Relaxed structures from a DFT study of an O vacancy holding one H in amorphous In-Sn oxide (In:Sn = 9:1)

They can include metastable forms and reference structures, such as a clean host or a free molecule. Learned potentials proposed many of the starting structures, and made any amorphous part.

A periodic cell (HIn54O92Sn6, charge -1), relaxed in HSE06:
153
Lattice="12.6085 0 0 0 12.6085 0 0 0 12.6085" pbc="T T T"
In 6.106 1.626 0.027
O 12.202 8.508 0.086
O 9.318 9.614 0.257
O 10.148 6.618 0.426
O 5.826 11.019 0.487
In 12.281 6.206 0.619
O 0.2 11.794 0.578
In 4.221 9.704 0.719
In 5.853 4.725 0.791
In 1.073 9.793 0.806
In 2.464 0.517 0.886
In 12.056 2.781 0.897
O 2.73 11.096 0.907
O 9.778 3.857 1.248
In 8.611 11.327 1.151
O 7.444 0.41 1.413
O 4.585 0.886 1.414
O 2.17 6.425 1.493
O 1.495 2.227 1.64
In 10.662 8.585 1.55
In 2.241 4.266 1.746
In 8.508 2.279 1.789
O 6.514 2.955 1.752
O 12.598 4.576 1.909
In 6.967 8.1 1.935
O 4.756 8.173 2.029
In 9.219 5.703 2.051
O 11.213 1.382 2.217
O 4.278 4.4 2.24
O 7.058 5.865 2.252
Sn 5.839 12.138 2.311
O 12.105 9.92 2.493
In 12.076 12.051 2.548
O 11.923 7.137 2.645
O 8.977 7.86 2.6
O 9.924 11.662 2.726
O 2.138 9.174 2.798
O 7.276 10.572 2.79
Sn 3.065 7.407 2.955
O 1.536 12.567 3.142
O 4.6 10.877 3.215
In 4.986 2.631 3.276
O 8.821 2.511 3.789
O 6.068 0.83 3.886
In 2.132 1.941 3.866
O 1.711 4.096 3.89
In 12.292 5.293 3.922
O 9.997 5.663 4.017
In 0.267 8.672 4.025
In 2.692 10.979 4.008
In 6.026 5.905 4.12
O 6.724 8.025 4.093
In 10.575 1.49 4.229
O 1.548 6.921 4.269
In 8.777 11.013 4.328
H 11.915 0.206 4.61
O 4.115 6.679 4.552
In 5.829 9.803 4.592
In 8.872 7.434 4.731
O 11.295 3.35 4.831
O 5.605 4.01 4.764
O 9.6 9.314 5.035
O 1.01 10.456 5.106
In 9.14 4.141 5.182
O 9.304 0.147 5.416
In 2.499 5.304 5.4
O 7.668 5.87 5.497
O 3.987 9.707 5.592
O 7.001 11.184 5.591
In 7.134 0.902 5.681
O 11.868 7.951 5.704
O 3.061 12.469 5.811
O 1.147 1.818 6.093
O 0.364 5.205 6.066
In 0.789 12.278 6.144
O 7.844 2.829 6.252
O 5.372 1.816 6.794
In 3.207 1.896 6.815
In 12.127 3.343 6.761
In 5.893 3.909 6.801
O 3.463 4.064 6.838
In 4.246 8.024 6.788
In 10.56 9.162 6.89
O 10.153 4.444 7.115
O 6.336 8.72 7.088
O 2.482 6.721 7.189
In 0.404 7.087 7.173
O 9.233 7.434 7.233
O 11.649 11.578 7.153
O 5.116 6.205 7.337
In 3.64 11.083 7.303
O 10.604 1.743 7.4
Sn 9.807 12.477 7.448
In 7.181 6.852 7.649
O 7.756 0.263 7.691
O 9.235 10.537 7.684
In 7.159 10.588 7.745
O 1.767 11.738 8.049
In 8.839 3.034 8.075
O 7.38 4.738 8.098
O 12.083 8.842 8.282
O 3.479 9.259 8.291
In 10.147 6.038 8.438
O 5.388 11.576 8.385
Sn 3.546 5.501 8.513
In 5.757 1.041 8.748
O 12.56 3.251 8.807
O 3.599 1.471 8.863
O 12.142 6.302 8.914
In 0.035 10.808 8.903
O 4.829 4.197 9.298
O 7.197 2.415 9.381
O 10.026 0.086 9.457
In 11.501 1.711 9.592
O 2.235 4.506 9.585
O 7.075 6.76 9.793
In 2.343 0.169 9.94
O 9.706 2.732 9.942
O 0.238 0.076 10.009
O 3.565 7.07 10.004
O 7.544 10.371 9.998
In 6.702 4.367 10.157
In 0.288 4.773 10.236
O 1.13 9.529 10.219
O 9.596 5.41 10.255
Sn 3.064 9.193 10.255
O 9.885 8.22 10.367
In 12.088 8.217 10.515
O 3.528 11.191 10.502
In 8.48 0.992 10.581
O 11.256 10.451 10.575
O 6.323 0.441 10.843
In 3.418 3.237 10.859
Sn 9.311 10.096 10.862
In 5.694 11.103 10.851
In 5.676 7.358 11.103
O 4.924 9.219 11.159
O 0.653 6.561 11.357
In 8.679 6.858 11.449
O 2.702 1.379 11.578
In 9.634 3.865 11.713
In 11.508 12.229 11.689
O 11.408 1.661 11.816
O 5.312 3.295 11.754
O 9.284 11.976 11.841
O 11.764 4.312 11.928
O 7.595 4.967 11.967
In 2.71 6.44 12.002
O 2.295 4.367 12.245
O 8.244 2.197 12.252
O 4.74 6.088 12.337
O 2.655 8.63 12.283
O 7.176 7.893 12.512

A periodic cell (HIn54O92Sn6, charge +1), relaxed in r2SCAN:
153
Lattice="12.6085 0 0 0 12.6085 0 0 0 12.6085" pbc="T T T"
In 6.021 1.674 0.027
In 0.996 9.964 0.096
O 9.311 9.859 0.316
O 10.291 6.678 0.359
O 5.688 11.016 0.461
In 4.161 9.583 0.622
O 0.292 12.002 0.575
In 5.894 4.943 0.736
In 12.563 6.495 0.783
In 2.438 0.433 0.95
O 10.673 1.272 0.884
In 11.944 2.932 0.907
O 2.626 10.88 1.038
O 9.861 3.961 1.072
O 2.073 6.515 1.234
In 8.866 11.659 1.243
O 7.38 0.514 1.369
In 10.621 8.647 1.4
O 4.576 0.927 1.487
In 8.595 2.327 1.534
O 1.163 2.195 1.716
O 6.483 3.137 1.7
In 2.251 4.279 1.828
O 12.593 4.652 1.88
In 9.242 5.793 1.921
O 4.834 8.136 1.912
In 7.042 8.316 1.862
O 7.154 5.963 2.158
O 4.4 5.348 2.35
O 12.093 9.896 2.268
Sn 5.847 12.066 2.263
O 9.031 7.934 2.54
O 7.454 10.666 2.641
O 11.974 7.207 2.743
In 12.368 11.865 2.705
Sn 3.253 7.069 2.806
O 10.09 12.032 2.938
O 1.975 12.529 2.985
In 5.176 2.587 3.221
O 4.719 10.751 3.232
O 2.214 8.731 3.283
O 3.155 3.034 3.386
O 8.802 2.524 3.569
O 1.876 5.582 3.667
In 1.491 1.777 3.809
O 5.985 0.787 3.886
In 12.145 5.382 3.891
O 9.933 5.686 3.927
In 0.195 8.785 3.911
In 2.745 10.747 3.876
In 5.97 5.976 3.968
O 6.793 8.099 4.021
In 10.364 1.352 4.229
O 12.308 0.649 4.287
In 8.737 10.964 4.325
O 11.26 3.287 4.593
O 4.155 6.875 4.69
In 8.847 7.454 4.682
O 0.782 10.728 4.705
O 5.269 4.107 4.773
In 5.749 9.693 4.785
O 9.732 9.317 4.94
In 9.044 4.127 5.025
In 3.026 4.63 5.057
O 9.143 0.107 5.427
O 7.577 5.83 5.392
O 1.58 2.852 5.608
O 3.81 9.858 5.629
O 6.937 11.182 5.585
In 6.939 0.81 5.741
O 12.087 8.163 5.719
O 0.06 5.361 5.897
O 2.758 0.048 5.994
O 7.665 2.825 6.079
In 0.572 12.239 6.186
In 12.154 3.42 6.494
In 4.052 7.949 6.65
O 5.233 1.79 6.797
In 5.833 3.941 6.831
In 3.038 1.95 6.936
O 10.071 4.345 6.945
O 6.192 8.758 6.917
In 10.597 9.205 6.877
H 0.312 1.209 7.035
O 3.571 4.041 6.967
O 2.441 6.629 7.148
In 0.44 7.042 7.117
O 9.242 7.404 7.054
O 10.399 1.657 7.23
O 11.471 11.366 7.163
In 3.441 11.126 7.346
O 5.111 6.217 7.376
Sn 9.64 12.361 7.418
In 7.138 6.885 7.532
O 9.062 10.429 7.621
O 7.616 0.23 7.743
In 7.004 10.571 7.797
In 8.72 2.968 7.912
O 7.416 4.758 8.099
O 3.282 9.234 8.201
In 10.096 5.935 8.258
O 1.575 11.687 8.251
O 12.039 8.861 8.394
O 5.218 11.577 8.415
O 12.562 3.277 8.523
Sn 3.49 5.508 8.507
In 5.588 1.055 8.763
O 12.107 6.274 8.811
O 3.44 1.552 8.997
In 12.434 10.85 9.097
In 11.432 1.702 9.164
O 7.103 2.418 9.273
O 4.789 4.171 9.274
O 9.962 0.024 9.393
O 2.204 4.559 9.73
O 7.256 6.943 9.657
O 9.673 2.669 9.79
O 3.474 7.082 9.901
In 2.202 0.171 10.045
O 7.501 10.522 10.022
In 0.138 4.657 10.108
O 0.055 0.368 10.222
In 6.629 4.33 10.153
Sn 3.004 9.164 10.17
O 9.964 5.515 10.254
In 8.33 0.996 10.429
In 12.023 8.01 10.407
O 9.887 8.409 10.363
O 1.02 9.601 10.438
O 3.388 11.173 10.599
O 6.17 0.515 10.824
In 3.413 3.162 10.844
Sn 9.294 10.269 10.902
O 11.258 10.697 10.855
In 5.6 11.156 10.88
In 5.81 7.447 10.975
O 4.91 9.23 11.01
O 0.525 6.335 11.342
In 8.781 6.923 11.343
O 11.758 3.371 11.475
In 9.598 3.875 11.529
O 2.726 1.318 11.695
O 5.312 3.368 11.756
O 7.677 5.067 11.82
In 2.718 6.292 11.802
O 9.183 12.184 11.813
In 11.365 12.586 11.899
O 4.806 6.071 12.039
O 8.123 2.318 12.072
O 2.65 8.531 12.133
O 2.472 4.244 12.396
O 7.271 7.959 12.436
O 12.188 8.484 12.562

A periodic cell (HIn54O92Sn6, charge +1), relaxed in HSE06:
153
Lattice="12.6085 0 0 0 12.6085 0 0 0 12.6085" pbc="T T T"
In 5.991 1.651 0.011
O 12.222 8.54 0.02
In 1.118 9.928 0.033
O 9.342 9.865 0.296
O 10.31 6.679 0.394
O 5.692 11.022 0.438
O 0.43 11.903 0.378
In 4.212 9.568 0.608
In 5.876 4.948 0.736
In 12.573 6.538 0.8
In 2.462 0.395 0.938
In 11.963 2.955 0.922
O 11.082 1.056 0.972
O 9.851 3.882 1.109
O 2.683 10.82 1.133
O 2.08 6.516 1.225
In 8.785 11.641 1.195
O 7.337 0.522 1.356
O 4.571 0.903 1.481
In 10.644 8.696 1.452
In 8.436 2.397 1.631
O 1.183 2.25 1.734
O 6.41 3.137 1.711
In 2.236 4.276 1.83
O 12.553 4.702 1.901
In 9.277 5.779 1.936
O 4.835 8.134 1.919
In 7.047 8.274 1.879
O 7.18 5.923 2.156
O 4.405 5.366 2.348
Sn 5.834 12.059 2.26
In 12.105 12.142 2.341
O 11.905 10.092 2.437
O 9.035 7.928 2.541
O 7.419 10.647 2.616
O 12.011 7.316 2.748
Sn 3.24 7.07 2.808
O 9.899 12.14 2.898
O 1.929 12.536 2.938
In 5.142 2.559 3.242
O 2.166 8.71 3.249
O 4.724 10.775 3.252
O 3.149 3.026 3.394
O 8.806 2.545 3.611
O 1.886 5.564 3.653
In 2.717 10.725 3.733
In 1.476 1.747 3.811
O 6.01 0.794 3.878
In 12.175 5.503 3.888
O 9.965 5.699 3.931
In 5.964 5.964 3.955
O 6.773 8.082 4.016
In 0.161 8.935 3.953
O 12.262 0.598 4.161
In 10.345 1.361 4.325
In 8.716 10.98 4.29
O 11.209 3.267 4.679
O 4.142 6.849 4.679
In 8.824 7.45 4.674
O 5.269 4.099 4.761
In 5.757 9.694 4.778
In 3.038 4.604 5.032
O 9.629 9.323 4.982
O 1.018 10.616 4.952
In 9.08 4.145 5.062
O 7.588 5.817 5.356
O 9.142 0.074 5.455
O 1.584 2.846 5.602
O 3.852 9.823 5.609
O 6.935 11.183 5.568
In 6.95 0.812 5.744
O 12.022 8.156 5.699
O 0.056 5.4 5.88
O 2.783 0.112 6.038
O 7.685 2.82 6.094
In 0.584 12.222 6.15
In 12.183 3.476 6.497
In 4.04 7.946 6.635
O 5.256 1.809 6.811
In 5.842 3.935 6.799
H 0.227 1.189 6.904
O 6.221 8.752 6.936
In 10.552 9.192 6.882
In 3.062 1.971 6.956
O 3.581 4.057 6.957
O 10.055 4.356 6.999
In 0.417 7.081 7.114
O 9.215 7.385 7.096
O 10.343 1.638 7.243
O 2.413 6.656 7.177
O 11.459 11.355 7.162
In 3.441 11.116 7.276
O 5.087 6.246 7.394
Sn 9.626 12.339 7.44
In 7.119 6.888 7.565
O 7.594 0.207 7.735
O 9.054 10.421 7.674
In 6.995 10.569 7.785
In 8.707 2.972 7.935
O 7.356 4.745 8.084
O 3.303 9.248 8.182
O 1.605 11.681 8.248
In 10.1 5.948 8.293
O 12.024 8.825 8.373
O 5.207 11.569 8.414
O 12.542 3.28 8.517
Sn 3.468 5.517 8.507
In 5.615 1.039 8.755
O 12.107 6.264 8.81
O 3.469 1.554 9.011
In 12.485 10.799 9.022
In 11.41 1.699 9.114
O 7.112 2.414 9.305
O 4.75 4.212 9.327
O 9.938 0.043 9.401
O 2.181 4.546 9.722
O 7.255 6.895 9.686
O 9.678 2.666 9.813
O 3.428 7.073 9.903
In 2.229 0.161 10.031
O 7.527 10.527 10.05
O 0.075 0.395 10.14
In 6.609 4.339 10.145
In 0.129 4.665 10.115
Sn 3.036 9.146 10.135
O 9.944 5.498 10.273
In 12.028 8.021 10.425
O 9.905 8.386 10.411
O 1.045 9.542 10.402
In 8.348 1.001 10.466
O 3.373 11.148 10.645
O 11.267 10.672 10.739
O 6.195 0.499 10.825
In 3.408 3.167 10.848
O 4.945 9.219 10.945
Sn 9.318 10.261 10.89
In 5.604 11.149 10.86
In 5.842 7.448 11.004
O 0.508 6.358 11.355
In 8.798 6.9 11.376
O 11.747 3.422 11.518
In 9.591 3.859 11.552
O 2.734 1.302 11.694
O 5.313 3.352 11.764
O 7.672 5.032 11.821
In 2.72 6.289 11.801
O 9.272 12.196 11.823
In 11.448 12.533 11.783
O 4.812 6.081 12.035
O 8.173 2.276 12.144
O 2.714 8.537 12.11
O 2.494 4.255 12.403
O 7.287 7.931 12.461

A periodic cell (HIn54O92Sn6, charge +1), relaxed in r2SCAN:
153
Lattice="12.6085 0 0 0 12.6085 0 0 0 12.6085" pbc="T T T"
In 6.226 1.657 0.037
O 12.163 8.573 0.068
O 10.195 6.641 0.429
O 5.838 11.091 0.469
O 0.214 11.849 0.649
In 6.001 4.767 0.728
In 12.336 6.217 0.703
In 2.463 0.539 0.808
In 4.217 9.769 0.805
In 8.252 11.117 0.809
In 1.068 9.801 0.864
In 11.905 2.785 1.027
O 9.871 3.87 1.29
O 7.442 0.381 1.449
O 4.552 0.998 1.388
O 2.137 6.329 1.403
O 2.685 11.179 1.4
In 10.568 8.777 1.469
O 1.335 2.024 1.838
O 6.67 2.98 1.754
In 2.295 4.137 1.752
In 8.692 2.178 1.867
O 4.757 8.099 1.972
In 6.967 8.113 1.969
O 0.125 4.5 2.103
O 4.37 4.497 2.145
In 9.264 5.744 2.069
O 10.772 1.319 2.267
O 7.108 5.855 2.289
O 9.822 11.05 2.251
Sn 5.773 12.227 2.354
O 12.197 9.919 2.496
In 11.71 11.981 2.474
O 11.871 7.164 2.614
O 9.008 7.903 2.602
O 7.169 10.484 2.736
Sn 3.101 7.254 2.866
O 2.16 9.005 2.85
In 5.074 2.82 3.194
O 4.648 10.805 3.193
O 5.587 0.937 3.928
O 8.951 2.724 3.89
O 2.575 3.566 3.933
H 8.023 0.358 4.047
In 1.032 2.205 4.019
In 12.167 5.481 4.006
In 0.291 8.609 3.981
O 9.986 5.67 4.094
In 6.015 5.935 4.129
O 1.524 6.609 4.108
O 6.741 7.992 4.104
In 2.801 10.749 4.054
In 8.748 11.102 4.126
O 0.003 0.372 4.152
In 10.557 1.551 4.507
O 4.097 6.681 4.549
O 11.879 3.236 4.609
In 5.902 9.767 4.633
O 5.584 4.043 4.821
In 8.901 7.51 4.761
O 9.494 9.432 5.118
O 1.073 10.352 5.063
In 8.88 4.277 5.26
O 10.024 12.294 5.288
In 2.584 5.217 5.361
O 7.616 5.954 5.542
In 6.966 0.891 5.594
O 11.853 7.825 5.609
O 4.015 9.714 5.604
O 6.969 11.216 5.612
O 2.995 12.449 5.656
In 0.806 12.234 6.049
O 0.462 5.157 6.052
O 1.166 1.87 6.247
O 7.699 2.82 6.276
O 5.293 1.772 6.818
In 12.152 3.374 6.806
O 10.551 1.787 6.895
In 3.162 1.918 6.881
In 5.855 3.926 6.912
O 3.463 4.067 6.893
In 4.265 8.06 6.851
In 10.609 9.186 6.869
O 10.208 4.447 7.011
O 6.363 8.765 7.032
O 2.525 6.744 7.162
In 0.436 7.074 7.166
O 9.285 7.437 7.158
O 11.783 11.515 7.18
O 5.16 6.224 7.344
In 3.69 11.147 7.254
Sn 9.953 12.438 7.35
O 7.928 0.243 7.491
In 7.221 6.906 7.647
In 7.212 10.649 7.707
In 8.91 2.957 7.995
O 9.363 10.495 8.017
O 1.86 11.834 8.046
O 7.552 4.782 8.097
O 12.197 8.824 8.187
O 3.556 9.355 8.342
In 10.127 6.039 8.444
O 5.396 11.677 8.397
Sn 3.574 5.528 8.511
In 5.73 1.13 8.816
O 0.018 3.222 8.85
O 12.167 6.26 8.895
In 0.145 10.798 8.9
O 3.599 1.61 8.986
O 4.954 4.183 9.148
O 10.167 0.266 9.317
O 7.285 2.409 9.335
O 2.309 4.59 9.687
In 11.633 1.753 9.821
O 7.127 6.79 9.794
In 2.361 0.192 9.948
O 9.806 2.815 9.893
O 7.415 10.294 9.883
O 3.575 7.122 10.006
O 0.279 0.038 10.106
In 6.801 4.426 10.117
O 9.928 8.174 10.112
O 1.149 9.5 10.229
In 0.296 4.783 10.275
O 9.732 5.485 10.33
Sn 3.083 9.213 10.307
In 8.561 1.047 10.539
In 12.091 8.194 10.502
Sn 9.319 10.098 10.457
O 11.295 10.433 10.488
O 3.488 11.231 10.678
O 6.364 0.462 10.838
In 3.498 3.21 10.834
In 5.661 11.135 10.777
In 5.693 7.391 11.088
O 4.928 9.249 11.235
O 0.677 6.562 11.399
In 8.755 6.986 11.467
O 2.642 1.419 11.591
O 9.223 11.92 11.628
O 5.418 3.289 11.678
In 9.654 3.92 11.736
In 11.472 12.124 11.723
O 11.367 1.583 11.944
O 11.832 4.278 12.02
O 7.687 4.986 11.951
In 2.736 6.352 11.955
O 4.764 5.975 12.189
O 8.357 2.184 12.275
O 2.33 4.238 12.281
O 2.647 8.725 12.38
O 9.198 9.481 12.488
O 7.131 7.776 12.568

A periodic cell (HIn54O92Sn6, charge +1), relaxed in HSE06:
153
Lattice="12.6085 0 0 0 12.6085 0 0 0 12.6085" pbc="T T T"
In 6.263 1.648 0.02
O 9.201 9.534 0.048
O 12.172 8.577 0.075
O 10.176 6.62 0.423
O 5.857 11.068 0.49
In 5.981 4.725 0.69
In 12.301 6.179 0.671
O 0.134 11.826 0.693
In 2.534 0.588 0.803
In 4.2 9.792 0.783
In 1.045 9.827 0.869
In 8.304 11.183 0.931
In 11.918 2.787 1.001
O 9.872 3.866 1.237
O 2.676 11.196 1.208
O 4.601 0.986 1.363
O 2.174 6.323 1.438
O 7.439 0.409 1.473
In 10.59 8.701 1.49
O 6.739 2.983 1.716
In 2.299 4.143 1.743
O 1.372 2.037 1.824
In 8.735 2.175 1.845
In 6.931 8.03 1.907
In 9.248 5.703 2.049
O 4.737 8.142 1.963
O 4.373 4.323 2.072
O 0.107 4.506 2.069
O 10.806 1.35 2.263
O 7.079 5.832 2.263
O 9.8 11.159 2.39
Sn 5.771 12.218 2.353
O 12.148 9.894 2.511
In 11.705 11.98 2.525
O 11.869 7.144 2.591
O 8.965 7.871 2.561
O 2.152 9.077 2.843
O 7.143 10.596 2.817
Sn 3.067 7.32 2.869
In 5.199 2.79 3.16
O 4.577 10.84 3.179
O 5.586 0.918 3.924
O 8.988 2.77 3.852
O 2.431 3.698 3.919
In 1.023 2.226 4.006
In 12.174 5.486 3.981
In 0.273 8.628 4
O 0.058 0.378 4.145
O 9.979 5.673 4.063
In 6.005 5.94 4.118
O 1.495 6.717 4.136
O 6.701 8.005 4.05
H 8.051 0.43 4.157
In 2.816 10.726 4.176
In 8.745 11.11 4.224
In 10.541 1.565 4.5
O 4.074 6.625 4.463
O 11.873 3.227 4.615
In 5.893 9.801 4.56
In 8.855 7.503 4.685
O 5.602 4.043 4.783
O 9.475 9.373 5.106
O 1.056 10.351 5.093
In 8.875 4.288 5.244
O 10.095 12.294 5.274
In 2.55 5.265 5.36
O 7.618 5.973 5.506
In 6.955 0.881 5.616
O 11.855 7.849 5.636
O 4.071 9.693 5.639
O 6.958 11.181 5.634
O 3.006 12.402 5.695
O 0.434 5.18 6.033
In 0.825 12.256 6.062
O 1.204 1.885 6.234
O 7.689 2.829 6.232
O 5.285 1.782 6.826
In 12.147 3.376 6.785
O 10.54 1.788 6.885
In 3.162 1.956 6.92
In 5.844 3.918 6.87
O 3.479 4.091 6.868
In 4.317 8.085 6.933
In 10.551 9.1 6.886
O 10.181 4.408 6.986
O 6.393 8.736 7.141
O 2.527 6.76 7.166
In 0.442 7.1 7.171
O 9.282 7.375 7.23
O 11.838 11.636 7.235
O 5.15 6.225 7.343
In 3.705 11.155 7.307
Sn 9.969 12.435 7.329
O 7.95 0.276 7.472
In 7.232 6.871 7.669
In 7.246 10.632 7.717
O 9.363 10.523 7.844
In 8.875 2.899 7.957
O 7.497 4.743 8.059
O 1.878 11.823 8.083
O 12.155 8.833 8.21
In 10.17 5.95 8.417
O 3.551 9.361 8.366
O 5.441 11.664 8.395
Sn 3.565 5.528 8.504
In 5.722 1.111 8.819
O 12.574 3.232 8.83
O 12.179 6.248 8.875
In 0.126 10.808 8.909
O 3.606 1.578 8.977
O 4.915 4.199 9.188
O 10.15 0.248 9.31
O 7.265 2.387 9.325
O 2.29 4.553 9.633
In 11.615 1.736 9.78
O 9.782 2.785 9.85
O 7.096 6.728 9.801
O 7.506 10.341 9.918
In 2.368 0.181 9.966
O 3.567 7.112 10.01
O 0.285 0.048 10.119
In 6.788 4.394 10.087
O 1.151 9.506 10.213
In 0.313 4.785 10.26
O 9.716 5.443 10.29
O 9.924 8.197 10.253
Sn 3.082 9.224 10.321
In 8.562 1.009 10.518
In 12.095 8.219 10.523
O 11.276 10.457 10.516
O 3.531 11.229 10.648
Sn 9.324 10.08 10.672
O 6.382 0.441 10.838
In 3.494 3.24 10.841
In 5.705 11.113 10.802
In 5.678 7.371 11.079
O 4.939 9.238 11.216
O 0.664 6.564 11.399
In 8.736 6.892 11.44
O 2.657 1.441 11.576
O 5.414 3.264 11.675
In 9.662 3.87 11.691
O 9.252 11.937 11.705
In 11.488 12.159 11.734
O 11.383 1.613 11.912
O 7.679 4.937 11.919
O 11.831 4.28 11.986
In 2.729 6.392 11.984
O 8.381 2.147 12.247
O 4.757 6.009 12.238
O 2.327 4.284 12.264
O 2.645 8.713 12.362
O 7.157 7.781 12.512

A periodic cell (HIn54O92Sn6, charge +1), relaxed in r2SCAN:
153
Lattice="12.6085 0 0 0 12.6085 0 0 0 12.6085" pbc="T T T"
In 6.23 1.651 0.037
O 12.148 8.56 0.079
O 10.15 6.665 0.422
O 5.88 11.073 0.467
In 5.966 4.756 0.736
In 12.291 6.262 0.687
O 0.079 11.842 0.708
In 4.209 9.745 0.753
In 1.032 9.845 0.823
In 8.182 11.091 0.755
O 2.701 11.157 0.917
In 2.503 0.603 0.994
In 11.906 2.849 0.975
O 9.854 3.902 1.259
O 7.472 0.367 1.464
O 4.608 1.041 1.527
O 2.175 6.366 1.499
In 10.536 8.761 1.474
O 1.247 2.184 1.747
O 6.738 2.991 1.707
In 8.718 2.181 1.8
In 2.291 4.199 1.785
In 6.92 8.073 1.987
O 4.727 8.162 2.035
O 0.063 4.607 2.059
In 9.225 5.746 2.058
O 10.741 1.371 2.208
O 4.389 4.348 2.156
O 7.063 5.852 2.308
O 9.706 11.032 2.251
Sn 5.809 12.189 2.363
O 12.115 9.924 2.496
In 11.558 11.979 2.509
O 11.833 7.212 2.631
O 8.962 7.903 2.621
O 7.11 10.49 2.79
Sn 3.038 7.399 2.945
O 2.125 9.174 2.88
H 1.163 12.431 3.083
In 5.252 2.744 3.186
O 4.572 10.866 3.181
O 2.038 0.188 3.301
O 5.966 0.895 3.945
O 8.843 2.649 3.871
O 2.397 3.705 3.932
In 1.057 2.153 3.952
In 12.159 5.521 3.967
In 0.241 8.696 4.009
O 9.957 5.638 4.08
In 5.966 5.929 4.149
O 6.71 8.005 4.137
In 8.711 10.934 4.117
O 1.485 6.776 4.197
In 2.789 10.913 4.181
In 10.502 1.541 4.445
O 11.875 3.157 4.559
O 4.065 6.712 4.587
In 5.816 9.783 4.616
O 5.585 4.012 4.821
In 8.883 7.474 4.779
O 9.561 9.389 5.11
O 0.966 10.532 5.064
In 8.83 4.236 5.219
O 9.298 12.582 5.272
In 2.521 5.239 5.379
O 7.587 5.927 5.535
O 11.837 7.88 5.646
O 3.965 9.742 5.636
O 6.969 11.21 5.589
In 7.033 0.844 5.756
O 3.093 12.482 5.931
O 0.386 5.163 6.007
O 1.123 1.799 6.169
In 0.835 12.263 6.228
O 7.704 2.796 6.306
In 12.103 3.357 6.749
In 4.218 8.019 6.794
O 5.305 1.78 6.873
O 10.522 1.751 6.866
In 3.158 1.89 6.922
In 5.823 3.911 6.923
O 3.421 4.037 6.886
In 10.591 9.184 6.911
O 10.174 4.444 6.974
O 6.314 8.75 7.028
O 9.241 7.441 7.147
O 11.647 11.517 7.103
O 2.483 6.701 7.173
In 0.409 7.074 7.158
O 5.122 6.197 7.33
In 3.659 11.104 7.43
Sn 9.848 12.462 7.374
In 7.174 6.896 7.649
O 7.834 0.215 7.683
In 7.169 10.597 7.724
In 8.883 3.015 8.014
O 9.31 10.495 7.999
O 7.508 4.786 8.089
O 1.756 11.782 8.128
O 12.177 8.837 8.228
O 3.492 9.25 8.337
In 10.104 6.04 8.42
O 5.413 11.647 8.442
Sn 3.548 5.5 8.526
O 12.595 3.224 8.789
In 5.694 1.13 8.866
O 12.136 6.255 8.878
In 0.044 10.816 8.937
O 3.549 1.561 9.024
O 4.932 4.168 9.158
O 10.172 0.26 9.323
O 7.253 2.43 9.361
O 2.281 4.517 9.665
In 11.62 1.774 9.809
O 7.076 6.791 9.794
O 9.792 2.814 9.868
O 7.387 10.213 9.897
O 3.555 7.073 10.016
O 0.241 0.056 10.148
In 2.317 0.185 10.069
In 6.774 4.434 10.128
O 9.914 8.162 10.108
In 0.293 4.785 10.246
O 9.616 5.469 10.277
Sn 3.031 9.167 10.309
O 1.105 9.541 10.281
In 8.535 1.041 10.499
In 12.076 8.195 10.512
Sn 9.288 10.076 10.473
O 11.25 10.446 10.517
O 3.505 11.183 10.488
In 5.644 11.111 10.744
O 6.339 0.444 10.859
In 3.461 3.211 10.893
In 5.654 7.38 11.101
O 4.886 9.241 11.248
O 0.65 6.563 11.384
In 8.711 6.985 11.458
O 9.166 11.912 11.605
O 2.719 1.395 11.7
O 5.394 3.285 11.697
In 9.624 3.921 11.705
In 11.408 12.16 11.749
O 11.313 1.621 11.92
O 11.783 4.302 11.955
O 7.654 5 11.966
In 2.707 6.393 12.018
O 8.341 2.181 12.23
O 2.296 4.295 12.299
O 4.737 6.001 12.253
O 2.622 8.623 12.355
O 9.187 9.471 12.488
O 7.099 7.802 12.576
